Relaxed structures from a DFT study of interstitial H in amorphous In-Ga-Zn oxide (In:Ga:Zn = 1:3:6)

They can include metastable forms and reference structures, such as a clean host or a free molecule. Learned potentials proposed many of the starting structures, and made any amorphous part.

A periodic cell (Ga21HIn7O84Zn42, charge +1), relaxed in r2SCAN:
155
Lattice="12.533 0 0 0 12.533 0 0 0 12.533" pbc="T T T"
Zn 10.76 2.561 0.141
Zn 12.198 8.675 0.063
Ga 12.323 5.517 0.183
Ga 5.722 9.812 0.189
O 1.583 5.067 0.32
Zn 8.146 0.606 0.383
Zn 9.785 10.331 0.42
Zn 2.693 11.087 0.55
In 8.289 4.469 0.565
O 6.237 4.924 0.755
O 3.754 7.495 0.855
O 8.159 9.452 0.935
O 11.678 10.434 0.892
O 11.39 4.196 1.057
O 11.275 1.044 1.227
O 8.416 2.478 1.228
O 11.989 7.065 1.211
Zn 4.765 0.95 1.519
Zn 2.65 6.069 1.507
O 1.878 9.677 1.602
O 6.685 0.285 1.713
O 3.089 12.52 1.822
O 5.145 10.038 1.909
O 8.819 5.654 2.238
Zn 10.371 6.714 2.237
Zn 5.453 4.225 2.336
Zn 0.261 10.378 2.465
In 3.468 8.851 2.622
Zn 7.263 1.893 2.699
Zn 8.07 8.866 2.731
O 5.095 2.409 2.777
Zn 12.027 4.084 2.89
O 3.97 5.328 2.885
Zn 6.047 11.437 2.914
Ga 11.428 0.804 2.999
Zn 0.258 7.401 3.06
O 9.934 8.414 3.094
O 2.071 6.995 3.213
O 0.319 12.189 3.23
Ga 2.158 12.382 3.389
O 9.781 0.282 3.662
O 11.599 5.905 3.652
O 1.253 4.03 3.79
O 11.415 2.456 3.902
Ga 8.091 5.86 3.928
O 7.268 7.544 3.94
O 7.512 10.46 3.864
O 6.507 4.914 3.995
Ga 2.478 5.33 4.042
Zn 5.302 6.485 4.031
O 0 9.15 3.959
O 5.069 0.122 4.33
Ga 4.239 1.82 4.322
O 4.542 8.273 4.276
O 2.611 10.832 4.345
O 2.449 1.388 4.373
O 7.643 2.138 4.534
Ga 8.966 11.442 4.492
Ga 10.791 8.894 4.6
Zn 9.558 2.108 4.651
Zn 0.847 2.5 4.891
In 6.436 8.982 5.336
Zn 1.279 9.807 5.344
Zn 6.536 3.449 5.375
O 9.277 5.399 5.356
Ga 11.129 5.862 5.418
O 10.103 10.349 5.466
Zn 6.41 0.04 5.7
O 4.651 3.02 5.662
O 3.197 5.627 5.693
Zn 3.866 11.457 5.655
O 11.138 7.637 5.911
Zn 3.65 7.569 6.011
O 8.279 12.14 6.057
O 5.548 10.716 6.193
O 0.034 1.3 6.302
O 5.573 7.217 6.335
O 11.878 4.641 6.499
O 2.164 8.54 6.51
O 9.51 2.675 6.623
Ga 3.607 4.126 6.718
O 7.115 4.514 6.922
O 7.804 9.337 6.925
O 0.236 10.491 6.934
O 3.442 0.243 7.035
O 2.012 3.306 7.049
Ga 8.95 4.438 6.973
Zn 11.429 2.749 7.09
Zn 1.908 1.37 7.264
Zn 11.661 8.766 7.34
Ga 9.238 10.702 7.275
Ga 12.195 12.224 7.283
O 6.341 1.127 7.363
Ga 6.094 5.938 7.476
In 8.443 0.969 7.657
O 10.428 12.214 7.789
Zn 0.751 4.606 7.892
Zn 6.45 10.556 7.932
O 4.568 5.031 8.111
Ga 4.738 0.826 8.167
Zn 1.655 9.227 8.152
O 10.058 9.318 8.302
Zn 8.363 8.296 8.447
O 0.78 0.424 8.662
O 9.45 5.091 8.656
O 8.005 11.52 8.661
O 12.025 3.364 8.854
O 7.049 6.74 8.893
O 5.198 9.574 8.95
O 4.14 2.393 8.979
O 12.524 8.333 9.025
O 1.601 5.808 9.147
O 9.291 1.706 9.336
H 3.313 2.34 9.547
Zn 3.458 6.011 9.491
O 2.34 10.249 9.537
O 4.732 12.285 9.71
Zn 5.207 3.773 9.771
Ga 8.053 5.448 9.822
Zn 10.432 0.22 9.916
Zn 0.343 1.99 9.881
O 7.084 3.884 9.943
Zn 10.789 4.308 9.993
Zn 5.977 8.231 10.047
Zn 11.031 9.458 9.994
Ga 4.069 10.536 9.962
Zn 1.035 11.527 9.975
Ga 0.481 6.922 10.111
O 7.889 9.041 10.175
O 11.673 11.241 10.383
Ga 8.226 2.538 10.529
O 4.209 7.401 10.523
O 2.067 2.476 10.622
Zn 8.065 10.999 10.561
O 11.831 5.717 10.936
O 4.146 4.768 11.044
O 11.536 1.433 11.141
Ga 5.677 0.266 11.245
O 7.176 1.282 11.273
O 9.497 3.572 11.428
Zn 2.402 4.095 11.483
O 8.33 6.027 11.538
O 1.101 7.903 11.545
O 10.406 8.75 11.682
O 6.443 11.18 11.706
Zn 2.63 1.069 11.758
Zn 2.923 8.371 11.76
O 3.958 10.113 11.821
In 8.422 8.042 11.932
O 9.328 11.924 11.869
O 1.485 12.104 11.865
O 6.246 8.113 12.124
O 4.441 1.191 12.183
In 5.115 6.31 12.245
In 11.918 12.241 12.321

A periodic cell (Ga21HIn7O84Zn42, charge +1), relaxed in HSE06:
155
Lattice="12.533 0 0 0 12.533 0 0 0 12.533" pbc="T T T"
Zn 12.176 8.655 0.059
Zn 10.746 2.557 0.153
Ga 12.328 5.508 0.184
Ga 5.691 9.808 0.169
O 1.583 5.067 0.315
Zn 8.125 0.607 0.366
Zn 9.802 10.338 0.368
In 8.269 4.476 0.557
Zn 2.707 11.093 0.567
O 6.228 4.936 0.74
O 3.754 7.48 0.843
O 8.208 9.423 0.928
O 11.691 10.432 0.881
O 11.416 4.18 1.057
O 11.214 1.004 1.224
O 8.401 2.492 1.204
O 11.99 7.05 1.214
Zn 4.771 0.966 1.524
Zn 2.647 6.061 1.509
O 1.91 9.686 1.631
O 6.686 0.284 1.717
O 3.102 12.526 1.836
O 5.144 10.031 1.894
O 8.818 5.641 2.231
Zn 5.446 4.239 2.33
Zn 10.38 6.688 2.25
Zn 0.272 10.376 2.463
In 3.491 8.82 2.595
Zn 7.272 1.895 2.69
Zn 8.092 8.867 2.731
O 5.102 2.421 2.777
Zn 12.039 4.077 2.894
O 3.966 5.332 2.887
Zn 6.055 11.426 2.907
Ga 11.421 0.793 2.991
Zn 0.257 7.398 3.071
O 9.933 8.371 3.124
O 2.066 6.982 3.206
O 0.332 12.205 3.186
Ga 2.164 12.391 3.393
O 9.8 0.268 3.694
O 11.608 5.894 3.665
O 1.263 4.027 3.793
O 11.431 2.438 3.893
Ga 8.095 5.865 3.921
O 7.269 7.544 3.94
O 7.522 10.457 3.86
O 6.515 4.922 3.981
Ga 2.479 5.327 4.04
Zn 5.307 6.482 4.048
O 12.525 9.153 3.958
O 5.081 0.134 4.334
Ga 4.25 1.825 4.32
O 4.54 8.272 4.26
O 2.462 1.4 4.363
O 2.587 10.874 4.385
O 7.664 2.163 4.515
Ga 8.966 11.433 4.505
Ga 10.792 8.886 4.609
Zn 9.572 2.089 4.672
Zn 0.847 2.48 4.873
In 6.44 8.971 5.329
Zn 6.543 3.458 5.357
O 9.276 5.403 5.356
Ga 11.126 5.859 5.425
Zn 1.269 9.819 5.351
O 10.092 10.332 5.47
Zn 6.408 0.031 5.716
O 4.658 3.027 5.656
O 3.197 5.627 5.685
Zn 3.87 11.476 5.665
O 11.152 7.631 5.912
Zn 3.636 7.576 5.989
O 8.28 12.141 6.06
O 5.55 10.699 6.171
O 0.034 1.3 6.316
O 5.569 7.21 6.316
O 11.872 4.647 6.51
O 2.171 8.561 6.513
O 9.509 2.672 6.638
Ga 3.612 4.13 6.709
O 7.118 4.525 6.907
O 7.802 9.327 6.913
O 0.219 10.499 6.944
O 3.453 0.263 7.045
Ga 8.947 4.434 6.969
Zn 11.432 2.757 7.102
O 2.029 3.312 7.067
Zn 1.905 1.373 7.274
Zn 11.65 8.765 7.346
Ga 9.236 10.697 7.28
Ga 12.183 12.23 7.303
O 6.353 1.109 7.381
Ga 6.093 5.939 7.463
In 8.451 0.947 7.67
O 10.417 12.205 7.795
Zn 0.757 4.602 7.899
Zn 6.446 10.539 7.91
O 4.571 5.037 8.099
Ga 4.745 0.837 8.177
Zn 1.638 9.242 8.151
O 10.051 9.316 8.303
Zn 8.361 8.294 8.439
O 7.998 11.503 8.649
O 0.771 0.431 8.669
O 9.438 5.095 8.651
O 12.024 3.372 8.866
O 7.044 6.733 8.88
O 4.15 2.392 9.004
O 12.524 8.33 9.023
O 5.2 9.587 8.96
O 1.601 5.82 9.152
O 9.272 1.686 9.35
Zn 3.461 6.011 9.481
O 2.343 10.277 9.519
H 3.32 2.343 9.556
O 4.736 12.29 9.711
Zn 5.207 3.782 9.778
Ga 8.045 5.45 9.817
Zn 0.333 1.995 9.894
O 7.084 3.888 9.938
Zn 10.397 0.209 9.992
Zn 10.783 4.329 9.991
Zn 5.972 8.229 10.038
Zn 11.043 9.469 9.986
Ga 4.064 10.548 9.956
Zn 1.036 11.542 9.987
Ga 0.48 6.926 10.113
O 7.881 9.022 10.171
O 11.682 11.244 10.413
Ga 8.219 2.544 10.528
O 4.214 7.398 10.52
Zn 8.023 10.979 10.546
O 2.063 2.482 10.628
O 11.836 5.723 10.942
O 4.151 4.784 11.044
Ga 5.669 0.271 11.244
O 11.545 1.427 11.168
O 7.156 1.297 11.267
O 9.484 3.581 11.425
Zn 2.41 4.105 11.476
O 8.321 6.035 11.53
O 1.096 7.914 11.537
Zn 2.922 8.361 11.749
O 10.403 8.741 11.659
O 6.422 11.182 11.71
Zn 2.628 1.092 11.772
O 3.945 10.111 11.81
O 9.297 11.919 11.825
In 8.421 8.042 11.922
O 1.5 12.114 11.88
O 6.243 8.12 12.124
O 4.439 1.184 12.19
In 5.119 6.321 12.236
In 11.958 12.245 12.34

A periodic cell (Ga21In7O84Zn42), relaxed in r2SCAN:
154
Lattice="12.533 0 0 0 12.533 0 0 0 12.533" pbc="T T T"
Zn 12.199 8.668 0.067
Zn 10.727 2.56 0.175
Ga 12.356 5.507 0.207
Ga 5.682 9.829 0.165
Zn 8.145 0.599 0.368
O 1.62 5.138 0.369
Zn 9.8 10.325 0.403
Zn 2.682 11.091 0.55
In 8.271 4.47 0.558
O 6.228 4.938 0.78
O 3.757 7.493 0.887
O 8.178 9.451 0.935
O 11.685 10.432 0.892
O 11.416 4.189 1.076
O 8.446 2.474 1.217
O 12.015 7.067 1.228
O 11.326 1.058 1.256
Zn 4.769 0.934 1.503
Zn 2.679 6.069 1.613
O 1.886 9.66 1.601
O 6.696 0.277 1.696
O 3.103 12.499 1.829
O 5.143 10.044 1.898
O 8.828 5.653 2.226
Zn 10.393 6.694 2.234
Zn 5.46 4.225 2.363
Zn 0.266 10.363 2.467
Zn 7.275 1.884 2.683
In 3.474 8.868 2.655
Zn 8.087 8.858 2.726
O 5.125 2.393 2.752
Zn 12.061 4.049 2.918
Zn 6.065 11.428 2.902
Ga 11.462 0.814 3.033
O 3.988 5.311 2.961
Zn 0.294 7.362 3.08
O 9.947 8.394 3.096
O 0.331 12.166 3.244
O 2.099 6.972 3.326
Ga 2.167 12.371 3.393
O 9.8 0.26 3.642
O 11.605 5.886 3.656
O 1.274 4.021 3.825
O 11.391 2.463 3.919
Ga 8.107 5.86 3.921
O 7.283 7.541 3.933
O 7.53 10.453 3.856
O 6.537 4.902 3.998
O 0.022 9.13 3.96
Zn 5.321 6.472 4.079
Ga 2.521 5.285 4.163
O 5.089 0.095 4.305
O 2.482 1.378 4.349
Ga 4.269 1.798 4.299
O 4.548 8.265 4.289
O 2.629 10.804 4.33
O 7.66 2.132 4.516
Ga 8.996 11.425 4.48
Zn 9.566 2.123 4.627
Ga 10.812 8.878 4.595
Zn 1.001 2.556 5.053
In 6.436 8.975 5.328
Zn 1.303 9.782 5.35
Zn 6.548 3.434 5.375
O 9.275 5.407 5.364
Ga 11.129 5.854 5.419
O 10.121 10.327 5.464
O 4.673 3.001 5.618
Zn 3.862 11.451 5.659
Zn 6.432 12.53 5.671
O 3.234 5.505 5.821
O 11.156 7.629 5.914
Zn 3.634 7.459 6.03
O 8.306 12.114 6.046
O 5.55 10.701 6.178
O 0.018 1.273 6.308
O 5.6 7.199 6.296
O 11.854 4.644 6.518
O 2.199 8.526 6.519
O 9.507 2.675 6.619
O 1.922 3.258 6.915
Ga 3.682 3.905 6.93
O 7.113 4.505 6.929
O 7.802 9.335 6.924
O 0.25 10.487 6.937
O 3.421 0.209 7.033
Ga 8.95 4.433 6.979
Zn 11.433 2.731 7.078
O 6.375 1.071 7.313
Zn 11.667 8.773 7.339
Ga 9.239 10.691 7.274
Ga 12.198 12.224 7.291
Zn 1.925 1.363 7.417
Ga 6.099 5.944 7.472
In 8.456 0.962 7.634
O 10.429 12.192 7.804
Zn 0.76 4.59 7.878
Zn 6.447 10.583 7.916
Ga 4.725 0.946 8.089
O 4.576 5.143 8.152
Zn 1.668 9.223 8.152
O 10.057 9.302 8.303
Zn 8.356 8.293 8.448
O 4.12 2.618 8.484
O 0.736 0.438 8.712
O 9.417 5.084 8.674
O 8.012 11.514 8.659
O 12.002 3.373 8.849
O 7.048 6.759 8.887
O 12.531 8.329 9.022
O 5.205 9.634 8.979
O 1.592 5.805 9.136
O 9.262 1.702 9.33
Zn 3.445 6.031 9.506
O 2.346 10.296 9.501
Zn 5.103 3.712 9.688
O 4.704 12.4 9.669
Ga 7.998 5.433 9.823
Zn 10.379 0.188 9.94
Zn 0.257 2.011 9.937
Ga 4.061 10.626 9.944
O 7.014 3.88 9.962
Zn 10.781 4.329 9.999
Zn 5.953 8.252 10.05
Zn 11.033 9.444 9.997
Zn 1.014 11.521 9.994
Ga 0.484 6.916 10.114
O 7.88 9.039 10.178
O 11.66 11.223 10.409
Ga 8.203 2.558 10.51
O 4.197 7.416 10.546
Zn 8.039 10.99 10.554
O 1.801 2.533 10.9
O 4.161 4.759 11.041
O 11.842 5.718 10.96
Ga 5.666 0.3 11.213
O 11.428 1.405 11.16
O 7.173 1.296 11.281
O 9.476 3.59 11.421
Zn 2.434 4.126 11.533
O 8.283 6.03 11.536
O 1.101 7.929 11.528
Zn 2.613 1.111 11.748
O 10.405 8.727 11.683
O 6.403 11.193 11.671
Zn 2.921 8.375 11.795
O 3.936 10.137 11.8
In 8.408 8.042 11.934
O 9.3 11.904 11.857
O 1.489 12.098 11.866
O 6.231 8.13 12.128
O 4.427 1.191 12.176
In 5.106 6.309 12.248
In 11.936 12.255 12.338

A periodic cell (Ga21In7O84Zn42), relaxed in HSE06:
154
Lattice="12.533 0 0 0 12.533 0 0 0 12.533" pbc="T T T"
Zn 12.177 8.648 0.065
Ga 5.652 9.826 0.146
Zn 10.723 2.559 0.184
Ga 12.362 5.5 0.208
Zn 8.124 0.601 0.355
O 1.624 5.141 0.364
Zn 9.809 10.325 0.364
In 8.253 4.476 0.551
Zn 2.687 11.092 0.567
O 6.219 4.951 0.762
O 3.759 7.482 0.874
O 8.22 9.414 0.932
O 11.692 10.427 0.885
O 11.442 4.175 1.077
O 8.422 2.49 1.201
O 12.017 7.053 1.232
O 11.277 1.026 1.254
Zn 4.771 0.949 1.505
Zn 2.678 6.066 1.614
O 1.912 9.665 1.63
O 6.693 0.274 1.698
O 3.108 12.51 1.835
O 5.14 10.04 1.882
O 8.826 5.64 2.219
Zn 10.404 6.665 2.249
Zn 5.455 4.239 2.353
Zn 0.275 10.363 2.466
In 3.499 8.841 2.63
Zn 7.276 1.883 2.679
Zn 8.107 8.854 2.731
O 5.13 2.406 2.75
Zn 12.072 4.036 2.926
Zn 6.074 11.416 2.895
Ga 11.454 0.806 3.028
O 3.989 5.317 2.96
Zn 0.292 7.36 3.092
O 9.944 8.346 3.13
O 0.341 12.181 3.208
O 2.096 6.959 3.32
Ga 2.17 12.384 3.396
O 9.813 0.243 3.668
O 11.617 5.874 3.669
O 1.288 4.017 3.826
O 11.391 2.448 3.911
Ga 8.112 5.863 3.915
O 7.28 7.538 3.937
O 7.54 10.448 3.851
O 6.547 4.905 3.983
O 0.013 9.133 3.96
Zn 5.327 6.468 4.091
Ga 2.527 5.282 4.158
O 5.103 0.107 4.303
O 2.497 1.39 4.341
Ga 4.281 1.803 4.295
O 4.548 8.264 4.273
O 2.609 10.845 4.363
O 7.667 2.133 4.51
Ga 8.997 11.414 4.493
Zn 9.572 2.102 4.644
Ga 10.814 8.866 4.606
Zn 1.023 2.556 5.061
In 6.438 8.966 5.324
Zn 6.555 3.442 5.36
O 9.276 5.408 5.363
Ga 11.127 5.85 5.425
Zn 1.297 9.795 5.353
O 10.112 10.309 5.468
O 4.682 3.001 5.616
Zn 6.439 0.004 5.675
Zn 3.873 11.469 5.662
O 3.241 5.504 5.81
O 11.172 7.621 5.917
Zn 3.62 7.463 6.014
O 8.313 12.111 6.051
O 5.559 10.694 6.153
O 0.022 1.274 6.324
O 5.595 7.201 6.285
O 11.851 4.645 6.525
O 2.206 8.547 6.522
O 9.504 2.673 6.633
O 1.935 3.259 6.924
Ga 3.692 3.902 6.925
O 7.116 4.52 6.913
O 7.8 9.327 6.914
O 0.236 10.494 6.945
O 3.433 0.223 7.041
Ga 8.947 4.431 6.976
Zn 11.432 2.735 7.092
O 6.388 1.051 7.331
Zn 11.658 8.771 7.345
Ga 9.238 10.687 7.278
Ga 12.19 12.229 7.307
Zn 1.923 1.358 7.423
Ga 6.098 5.949 7.46
In 8.462 0.944 7.646
O 10.423 12.187 7.808
Zn 0.763 4.587 7.884
Zn 6.446 10.575 7.894
Ga 4.733 0.956 8.093
O 4.577 5.15 8.138
Zn 1.652 9.242 8.151
O 10.051 9.301 8.303
Zn 8.352 8.294 8.442
O 4.141 2.628 8.479
O 0.73 0.444 8.72
O 9.409 5.087 8.668
O 8.012 11.499 8.651
O 12.003 3.378 8.862
O 7.046 6.754 8.876
O 12.531 8.326 9.02
O 5.21 9.656 8.989
O 1.591 5.817 9.137
O 9.244 1.685 9.34
Zn 3.447 6.029 9.496
O 2.348 10.324 9.485
Zn 5.108 3.727 9.686
O 4.701 12.413 9.673
Ga 7.994 5.436 9.818
Ga 4.056 10.643 9.938
Zn 10.356 0.181 9.987
Zn 0.252 2.016 9.954
O 7.019 3.884 9.954
Zn 10.776 4.348 9.998
Zn 5.948 8.256 10.04
Zn 11.041 9.451 9.99
Zn 1.014 11.534 10.009
Ga 0.483 6.92 10.116
O 7.872 9.025 10.175
O 11.663 11.224 10.431
Ga 8.199 2.563 10.511
O 4.201 7.412 10.54
Zn 8.001 10.976 10.544
O 1.789 2.535 10.931
O 4.162 4.772 11.037
O 11.848 5.723 10.966
Ga 5.656 0.309 11.215
O 11.431 1.397 11.18
O 7.156 1.309 11.275
O 9.464 3.597 11.42
Zn 2.445 4.127 11.539
O 8.278 6.037 11.528
O 1.096 7.938 11.521
O 10.4 8.717 11.663
O 6.379 11.198 11.671
Zn 2.602 1.122 11.784
Zn 2.92 8.367 11.781
O 3.92 10.138 11.789
O 9.271 11.896 11.831
In 8.405 8.04 11.923
O 1.488 12.101 11.886
O 6.225 8.137 12.123
O 4.423 1.194 12.18
In 5.108 6.32 12.235
In 11.953 12.255 12.352

A periodic cell (Ga21HIn7O84Zn42, charge +1), relaxed in r2SCAN:
155
Lattice="12.533 0 0 0 12.533 0 0 0 12.533" pbc="T T T"
Zn 12.248 8.67 0.044
Ga 5.668 9.824 0.148
Ga 12.453 5.547 0.196
Zn 7.874 12.491 0.328
O 1.711 5.188 0.357
Zn 9.826 10.16 0.529
Zn 2.631 11.024 0.509
In 8.328 4.606 0.554
O 6.265 4.951 0.776
O 3.794 7.5 0.88
O 8.124 9.42 0.946
O 11.689 10.398 0.899
O 11.52 4.198 1.042
O 11.074 1.096 1.188
O 12.075 7.087 1.228
Zn 4.756 0.949 1.463
H 9.212 2.308 1.611
Zn 2.738 6.072 1.644
O 1.882 9.631 1.608
O 3.005 0.058 1.699
O 8.363 2.774 1.65
O 6.662 0.241 1.761
O 5.093 10.076 1.868
O 8.855 5.788 2.206
Zn 10.437 6.799 2.223
Zn 5.498 4.252 2.369
Zn 0.276 10.378 2.464
O 5.117 2.404 2.728
In 3.48 8.85 2.653
Zn 8.065 8.832 2.743
Zn 7.126 1.789 2.831
Zn 12.056 4.085 2.925
Ga 11.396 0.854 2.959
O 4.026 5.319 3.011
O 9.973 8.509 3.047
Zn 5.99 11.382 2.966
Zn 0.333 7.385 3.087
O 0.293 12.235 3.118
O 2.134 6.987 3.342
Ga 2.127 12.427 3.318
O 9.754 0.276 3.626
O 11.61 5.925 3.647
O 1.264 4.056 3.842
O 11.322 2.489 3.863
Ga 8.137 5.86 3.917
O 7.512 10.448 3.852
O 6.589 4.87 4
O 7.297 7.532 3.968
O 0.044 9.154 3.961
Zn 5.361 6.473 4.128
Ga 2.533 5.299 4.186
O 5.065 0.131 4.282
O 2.459 1.418 4.286
Ga 4.239 1.833 4.287
O 4.569 8.29 4.289
O 2.607 10.879 4.274
Ga 8.973 11.429 4.478
Ga 10.827 8.916 4.58
O 7.588 2.008 4.654
Zn 9.53 2.089 4.664
Zn 1.001 2.578 5.046
In 6.426 8.997 5.336
Zn 1.329 9.823 5.333
Zn 6.543 3.435 5.419
O 9.294 5.398 5.356
Ga 11.137 5.875 5.413
O 10.119 10.351 5.456
Zn 6.449 0.102 5.636
O 4.652 3.025 5.61
Zn 3.86 11.475 5.62
O 3.209 5.528 5.856
O 11.146 7.654 5.894
Zn 3.633 7.477 6.032
O 5.557 10.756 6.148
O 8.303 12.115 6.058
O 0.027 1.288 6.282
O 5.604 7.172 6.267
O 11.818 4.659 6.539
O 2.244 8.601 6.51
O 9.526 2.666 6.632
O 1.912 3.267 6.904
Ga 3.668 3.919 6.936
O 7.787 9.348 6.92
O 0.248 10.501 6.912
O 3.419 0.231 6.999
Ga 8.987 4.432 6.977
O 7.146 4.5 6.95
Zn 11.452 2.728 7.099
O 6.362 1.123 7.312
Zn 11.652 8.794 7.327
Ga 9.228 10.71 7.256
Ga 12.218 12.235 7.259
Zn 1.925 1.37 7.39
Ga 6.109 5.937 7.459
In 8.429 0.991 7.641
O 10.442 12.232 7.762
Zn 0.757 4.615 7.853
Zn 6.432 10.619 7.892
Ga 4.711 0.958 8.072
Zn 1.645 9.258 8.142
O 4.603 5.119 8.154
O 10.044 9.325 8.291
Zn 8.355 8.286 8.417
O 4.074 2.612 8.51
O 8.011 11.534 8.645
O 0.748 0.451 8.702
O 9.441 5.05 8.69
O 12.051 3.357 8.871
O 7.062 6.739 8.873
O 12.52 8.339 9.005
O 5.206 9.636 8.954
O 1.603 5.832 9.081
O 9.218 1.683 9.373
Zn 3.445 5.995 9.504
O 2.329 10.343 9.484
O 4.774 12.377 9.623
Zn 5.144 3.687 9.666
Zn 10.483 0.23 9.767
Ga 7.992 5.39 9.798
Zn 0.398 2.025 9.944
Ga 4.05 10.63 9.902
O 7.042 3.824 10.011
Zn 10.814 4.344 9.992
Zn 5.943 8.24 10.011
Zn 11.012 9.428 9.999
Zn 0.997 11.551 10.034
Ga 0.497 6.923 10.08
O 7.868 9.032 10.144
O 11.623 11.22 10.353
O 4.209 7.387 10.528
Zn 8.102 10.95 10.494
Ga 8.218 2.499 10.632
O 4.192 4.733 11.028
O 11.88 5.714 10.956
O 11.476 1.379 11.075
Ga 5.635 0.344 11.184
O 1.61 2.507 11.32
O 7.178 1.285 11.472
O 9.48 3.546 11.543
O 8.304 6.043 11.486
O 1.127 7.931 11.493
Zn 2.546 4.045 11.609
O 10.416 8.672 11.688
O 6.458 11.254 11.745
Zn 2.949 8.347 11.774
O 3.951 10.144 11.763
In 8.393 8.05 11.899
O 9.33 11.719 11.906
O 1.351 12.036 11.93
Zn 2.469 1.06 12.138
O 4.371 1.199 12.142
O 6.225 8.138 12.092
In 5.121 6.301 12.232
In 11.745 12.209 12.311
Zn 11.091 2.646 12.506

A periodic cell (Ga21HIn7O84Zn42, charge +1), relaxed in r2SCAN:
155
Lattice="12.533 0 0 0 12.533 0 0 0 12.533" pbc="T T T"
Zn 10.964 2.599 0.028
Zn 12.249 8.667 0.056
Ga 12.385 5.525 0.213
Ga 5.67 9.829 0.151
Zn 7.895 12.515 0.319
O 1.643 5.142 0.373
Zn 9.853 10.228 0.447
In 8.297 4.632 0.537
Zn 2.669 11.075 0.537
O 6.242 4.958 0.76
O 3.762 7.495 0.87
O 8.163 9.463 0.927
O 11.716 10.413 0.885
O 11.447 4.184 1.063
O 11.216 1.057 1.199
O 12.051 7.081 1.23
Zn 4.716 0.941 1.488
Zn 2.703 6.062 1.617
O 1.882 9.649 1.593
O 6.666 0.245 1.744
O 8.399 2.801 1.652
O 3.059 12.514 1.806
O 5.115 10.051 1.878
H 9.259 2.812 2.095
O 8.842 5.781 2.207
Zn 10.418 6.8 2.234
Zn 5.485 4.246 2.353
Zn 0.277 10.373 2.475
In 3.468 8.85 2.641
O 5.114 2.401 2.729
Zn 8.067 8.856 2.719
Zn 7.13 1.793 2.799
Zn 12.036 4.074 2.94
Ga 11.397 0.831 2.983
O 4.003 5.304 2.981
Zn 5.984 11.393 2.959
Zn 0.314 7.374 3.094
O 9.959 8.5 3.066
O 0.291 12.208 3.193
O 2.114 6.966 3.324
Ga 2.126 12.399 3.377
O 9.744 0.25 3.613
O 11.593 5.918 3.65
O 11.218 2.495 3.821
O 1.246 4.03 3.844
O 7.505 10.446 3.847
Ga 8.118 5.873 3.915
O 7.279 7.543 3.934
O 6.57 4.878 3.99
O 0.037 9.142 3.964
Zn 5.335 6.468 4.099
Ga 2.518 5.282 4.165
O 5.069 0.126 4.29
O 2.464 1.403 4.327
Ga 4.242 1.823 4.288
O 4.544 8.275 4.278
O 2.604 10.847 4.324
Ga 8.97 11.41 4.477
O 7.558 1.996 4.636
Ga 10.822 8.909 4.591
Zn 9.495 2.042 4.689
Zn 1.041 2.584 5.091
In 6.422 8.988 5.317
Zn 6.53 3.439 5.4
O 9.273 5.404 5.358
Ga 11.121 5.874 5.415
Zn 1.312 9.806 5.357
O 10.125 10.35 5.465
Zn 6.467 0.12 5.626
O 4.647 3.017 5.61
Zn 3.869 11.47 5.637
O 3.203 5.507 5.834
O 11.135 7.648 5.905
Zn 3.618 7.462 6.012
O 5.565 10.744 6.133
O 8.316 12.121 6.053
O 12.528 1.291 6.268
O 5.591 7.178 6.253
O 11.839 4.651 6.508
O 2.2 8.54 6.516
O 9.493 2.664 6.637
O 1.909 3.256 6.924
Ga 3.666 3.915 6.935
O 7.114 4.5 6.94
O 7.795 9.336 6.903
O 0.237 10.498 6.928
O 3.426 0.216 7.024
Ga 8.952 4.432 6.972
Zn 11.427 2.739 7.064
O 6.375 1.107 7.321
Zn 11.653 8.791 7.332
Ga 9.232 10.702 7.257
Ga 12.191 12.238 7.258
Zn 1.937 1.36 7.413
Ga 6.087 5.943 7.448
In 8.443 0.971 7.662
O 10.428 12.217 7.804
Zn 0.739 4.607 7.866
Zn 6.433 10.609 7.865
Ga 4.725 0.96 8.076
O 4.577 5.138 8.148
Zn 1.655 9.215 8.153
O 10.044 9.319 8.3
Zn 8.354 8.28 8.407
O 4.096 2.62 8.493
O 7.997 11.519 8.636
O 0.737 0.44 8.682
O 9.412 5.06 8.678
O 11.981 3.379 8.842
O 7.039 6.746 8.86
O 12.519 8.321 9.011
O 5.22 9.655 8.962
O 1.587 5.8 9.123
O 9.205 1.663 9.404
Zn 3.438 6.031 9.492
O 2.344 10.306 9.485
Zn 5.112 3.709 9.677
O 4.745 12.402 9.651
Ga 7.968 5.405 9.788
Zn 10.411 0.176 9.882
Zn 0.301 2.023 9.881
Ga 4.057 10.636 9.911
O 7.019 3.84 10.008
Zn 10.771 4.348 9.999
Zn 5.944 8.244 10.01
Zn 11.029 9.428 9.997
Zn 1.008 11.527 9.979
Ga 0.478 6.908 10.1
O 7.864 9.013 10.139
O 11.661 11.209 10.389
O 4.199 7.42 10.519
Zn 8.06 10.928 10.477
Ga 8.192 2.515 10.623
O 1.737 2.543 10.991
O 4.17 4.765 11.027
O 11.846 5.709 10.967
O 11.475 1.381 11.1
Ga 5.65 0.346 11.195
O 7.162 1.323 11.502
O 9.455 3.558 11.536
Zn 2.459 4.128 11.536
O 8.299 6.059 11.473
O 1.121 7.918 11.503
O 10.422 8.684 11.684
O 6.46 11.255 11.741
Zn 2.553 1.105 11.807
Zn 2.935 8.38 11.77
O 3.957 10.155 11.772
O 9.316 11.76 11.819
In 8.401 8.062 11.907
O 1.46 12.074 11.865
O 6.23 8.141 12.107
O 4.388 1.19 12.163
In 5.102 6.319 12.226
In 11.899 12.228 12.32
